Relaxed surfaces of Mo4Ni2C (Fd-3m)

Miller indices refer to the conventional cell with roughly a = 11.2 Å. A slab's termination, or an adsorbate's site, needn't be the most stable one. Unless it was free, the lattice is the bulk crystal's, which may come from another functional.

A (111) slab (8 C, 32 Mo and 16 Ni atoms), relaxed in RPBE with the first 28 atoms held:
56
Lattice="8.0255 0 0 -4.0128 6.9503 0 0 0 26.193" pbc="T T F"
Ni -0.717 1.903 5.996
Ni 4.73 1.903 5.996
Ni 2.006 6.62 5.996
Mo 2.006 1.628 6.378
Mo 0.406 4.399 6.378
Mo 3.606 4.399 6.378
Ni -2.006 5.792 6.681
Mo 4.026 0.008 7.35
Mo 8.012 0.008 7.35
C 2.006 3.475 7.282
Mo 6.019 3.46 7.35
Ni 6.019 1.158 8.254
Mo 0.525 2.62 8.618
Mo 3.488 2.62 8.618
Mo 2.006 5.186 8.618
Ni 2.006 0.388 8.799
Ni -0.667 5.019 8.799
Ni 4.68 5.019 8.799
Mo 4.499 0.281 10.257
Mo 7.539 0.281 10.257
Mo 6.019 2.913 10.257
C 0 2.317 10.678
C 4.013 2.317 10.678
Mo -2.006 5.792 10.678
C 2.006 5.792 10.678
Mo 2.006 1.72 11.1
Mo 0.487 4.353 11.1
Mo 3.526 4.353 11.1
Ni -2.006 4.254 12.608
Ni -3.338 6.561 12.608
Ni -0.675 6.561 12.608
Mo -0.478 2.041 12.746
Mo 4.491 2.041 12.746
Mo 2.006 6.344 12.746
Ni 2.006 3.475 13.147
Mo 2.006 1.168 13.938
Mo 0.008 4.629 13.938
Mo 4.004 4.629 13.938
C 6.019 1.158 13.958
Ni -2.006 5.792 14.771
Mo 4.53 0.298 15.191
Mo 7.509 0.298 15.191
Mo 6.019 2.878 15.191
Ni 0.732 2.739 15.353
Ni 3.281 2.739 15.353
Ni 2.006 4.947 15.353
Mo 2.006 0.59 16.78
Mo -0.492 4.918 16.78
Mo 4.505 4.918 16.78
Mo -0.562 1.993 17.381
Mo 4.574 1.993 17.381
Mo 2.006 3.475 17.376
C -2.006 3.563 17.39
Mo 2.006 6.44 17.381
C -3.937 6.906 17.39
C -0.076 6.906 17.39

A (111) slab (8 C, 32 Mo and 16 Ni atoms), relaxed in RPBE with the first 28 atoms held:
56
Lattice="8.0255 0 0 -4.0128 6.9503 0 0 0 26.193" pbc="T T F"
Mo -0.562 1.993 6.312
Mo 4.574 1.993 6.312
Mo 2.006 3.475 6.318
C -2.006 3.563 6.303
Mo 2.006 6.44 6.312
C -3.937 6.907 6.303
C -0.076 6.907 6.303
Mo 2.006 0.594 6.909
Mo -0.489 4.916 6.909
Mo 4.502 4.916 6.909
Ni 0.732 2.739 8.343
Ni 3.281 2.739 8.343
Ni 2.006 4.947 8.343
Mo 4.528 0.298 8.505
Mo 7.51 0.298 8.505
Mo 6.019 2.88 8.505
Ni -2.006 5.792 8.916
Mo 2.006 1.158 9.738
C 6.019 1.158 9.738
Mo 0 4.634 9.738
Mo 4.013 4.634 9.738
Ni 2.006 3.475 10.548
Mo -0.487 2.036 10.955
Mo 4.499 2.036 10.955
Mo 2.006 6.354 10.955
Ni -2.006 4.256 11.1
Ni -3.336 6.56 11.1
Ni -0.676 6.56 11.1
Mo 2.006 1.745 12.601
Mo 0.508 4.34 12.601
Mo 3.505 4.34 12.601
C -0.004 2.315 13.034
C 4.017 2.315 13.034
Mo -2.006 5.792 12.997
C 2.006 5.796 13.034
Mo 4.508 0.286 13.44
Mo 7.531 0.286 13.44
Mo 6.019 2.904 13.44
Ni 2.006 0.384 14.887
Ni -0.67 5.021 14.887
Ni 4.683 5.021 14.887
Mo 0.527 2.621 15.089
Mo 3.486 2.621 15.089
Mo 2.006 5.183 15.089
Ni 6.019 1.158 15.446
Mo 4.024 0.007 16.343
Mo 8.014 0.007 16.343
Mo 6.019 3.462 16.343
C 2.006 3.475 16.431
Ni -2.006 5.792 17.013
Mo 2.006 1.62 17.319
Mo 0.4 4.403 17.319
Mo 3.613 4.403 17.319
Ni -0.717 1.903 17.696
Ni 4.73 1.903 17.696
Ni 2.006 6.62 17.696

A (111) slab with H added as an adsorbate (8 C, 1 H, 32 Mo and 16 Ni atoms), relaxed in RPBE with the first 28 atoms held:
57
Lattice="8.0255 0 0 -4.0128 6.9503 0 0 0 26.193" pbc="T T F"
Ni -0.717 1.903 5.996
Ni 4.73 1.903 5.996
Ni 2.006 6.62 5.996
Mo 2.006 1.628 6.378
Mo 0.406 4.399 6.378
Mo 3.606 4.399 6.378
Ni -2.006 5.792 6.681
Mo 4.026 0.008 7.35
Mo 8.012 0.008 7.35
C 2.006 3.475 7.282
Mo 6.019 3.46 7.35
Ni 6.019 1.158 8.254
Mo 0.525 2.62 8.618
Mo 3.488 2.62 8.618
Mo 2.006 5.186 8.618
Ni 2.006 0.388 8.799
Ni -0.667 5.019 8.799
Ni 4.68 5.019 8.799
Mo 4.499 0.281 10.257
Mo 7.539 0.281 10.257
Mo 6.019 2.913 10.257
C 0 2.317 10.678
C 4.013 2.317 10.678
Mo -2.006 5.792 10.678
C 2.006 5.792 10.678
Mo 2.006 1.72 11.1
Mo 0.487 4.353 11.1
Mo 3.526 4.353 11.1
Ni -2.004 4.256 12.607
Ni -3.338 6.561 12.605
Ni -0.675 6.558 12.607
Mo -0.475 2.041 12.746
Mo 4.491 2.041 12.748
Mo 2.007 6.341 12.746
Ni 2.003 3.477 13.149
Mo 2.006 1.171 13.94
Mo 4.001 4.628 13.94
C 6.022 1.157 13.956
Mo 0.005 4.63 13.951
Ni -2.008 5.793 14.754
Mo 4.538 0.298 15.198
Mo 7.521 0.291 15.183
Mo 6.024 2.872 15.198
Ni 0.73 2.74 15.359
Ni 3.286 2.736 15.354
Ni 2.005 4.948 15.359
Mo 2.007 0.557 16.766
Mo -0.504 4.924 16.772
Mo 4.534 4.933 16.766
Mo -0.565 1.991 17.372
Mo 4.552 2.006 17.426
Mo 2.044 3.453 17.404
C -1.999 3.562 17.387
Mo 2.006 6.444 17.372
C -3.941 6.909 17.381
C -0.072 6.901 17.387
H 3.287 2.736 18.641

A (111) slab with H added as an adsorbate (8 C, 1 H, 32 Mo and 16 Ni atoms), relaxed in RPBE with the first 28 atoms held:
57
Lattice="8.0255 0 0 -4.0128 6.9503 0 0 0 26.193" pbc="T T F"
Ni -0.717 1.903 5.996
Ni 4.73 1.903 5.996
Ni 2.006 6.62 5.996
Mo 2.006 1.628 6.378
Mo 0.406 4.399 6.378
Mo 3.606 4.399 6.378
Ni -2.006 5.792 6.681
Mo 4.026 0.008 7.35
Mo 8.012 0.008 7.35
C 2.006 3.475 7.282
Mo 6.019 3.46 7.35
Ni 6.019 1.158 8.254
Mo 0.525 2.62 8.618
Mo 3.488 2.62 8.618
Mo 2.006 5.186 8.618
Ni 2.006 0.388 8.799
Ni -0.667 5.019 8.799
Ni 4.68 5.019 8.799
Mo 4.499 0.281 10.257
Mo 7.539 0.281 10.257
Mo 6.019 2.913 10.257
C 0 2.317 10.678
C 4.013 2.317 10.678
Mo -2.006 5.792 10.678
C 2.006 5.792 10.678
Mo 2.006 1.72 11.1
Mo 0.487 4.353 11.1
Mo 3.526 4.353 11.1
Ni -2.007 4.255 12.606
Ni -3.334 6.564 12.607
Ni -0.678 6.564 12.608
Mo -0.476 2.041 12.747
Mo 4.491 2.042 12.747
Mo 2.008 6.342 12.746
Ni 2.004 3.473 13.148
Mo 0.001 4.628 13.937
Mo 4.007 4.628 13.937
Mo 2.006 1.169 13.954
C 6.023 1.154 13.956
Ni -2.01 5.794 14.77
Mo 4.529 0.3 15.188
Mo 7.524 0.302 15.192
Mo 6.017 2.865 15.201
Ni 2.006 4.968 15.319
Ni 0.729 2.745 15.359
Ni 3.28 2.75 15.355
Mo 2.011 0.579 16.811
Mo -0.501 4.912 16.772
Mo 4.514 4.918 16.783
Mo -0.579 1.991 17.379
Mo 4.56 1.98 17.399
Mo 1.992 3.537 17.375
C -2.019 3.554 17.389
Mo 2.013 6.421 17.37
C -3.944 6.91 17.394
C -0.051 6.876 17.37
H 2.728 1.975 18.199

A (111) slab with H added as an adsorbate (8 C, 1 H, 32 Mo and 16 Ni atoms), relaxed in RPBE with the first 28 atoms held:
57
Lattice="8.0255 0 0 -4.0128 6.9503 0 0 0 26.193" pbc="T T F"
Mo -0.562 1.993 6.312
Mo 4.574 1.993 6.312
Mo 2.006 3.475 6.318
C -2.006 3.563 6.303
Mo 2.006 6.44 6.312
C -3.937 6.907 6.303
C -0.076 6.907 6.303
Mo 2.006 0.594 6.909
Mo -0.489 4.916 6.909
Mo 4.502 4.916 6.909
Ni 0.732 2.739 8.343
Ni 3.281 2.739 8.343
Ni 2.006 4.947 8.343
Mo 4.528 0.298 8.505
Mo 7.51 0.298 8.505
Mo 6.019 2.88 8.505
Ni -2.006 5.792 8.916
Mo 2.006 1.158 9.738
C 6.019 1.158 9.738
Mo 0 4.634 9.738
Mo 4.013 4.634 9.738
Ni 2.006 3.475 10.548
Mo -0.487 2.036 10.955
Mo 4.499 2.036 10.955
Mo 2.006 6.354 10.955
Ni -2.006 4.256 11.1
Ni -3.336 6.56 11.1
Ni -0.676 6.56 11.1
Mo 2.006 1.744 12.595
Mo 0.507 4.341 12.595
Mo 3.505 4.341 12.595
C -0.002 2.316 13.036
C 4.014 2.316 13.036
Mo -2.006 5.792 12.998
C 2.006 5.794 13.036
Mo 4.508 0.286 13.44
Mo 7.531 0.286 13.44
Mo 6.019 2.904 13.44
Ni 2.006 0.378 14.89
Ni -0.676 5.024 14.89
Ni 4.689 5.024 14.89
Mo 0.53 2.623 15.089
Mo 3.483 2.623 15.089
Mo 2.006 5.18 15.089
Ni 6.019 1.158 15.443
Mo 4.031 0.011 16.333
Mo 8.007 0.011 16.333
Mo 6.019 3.454 16.333
C 2.006 3.475 16.436
Ni -2.006 5.792 17.039
Mo 2.006 1.619 17.316
Mo 0.399 4.403 17.316
Mo 3.614 4.403 17.316
Ni -0.718 1.902 17.686
Ni 4.731 1.902 17.686
Ni 2.006 6.621 17.686
H -2.006 5.792 18.518
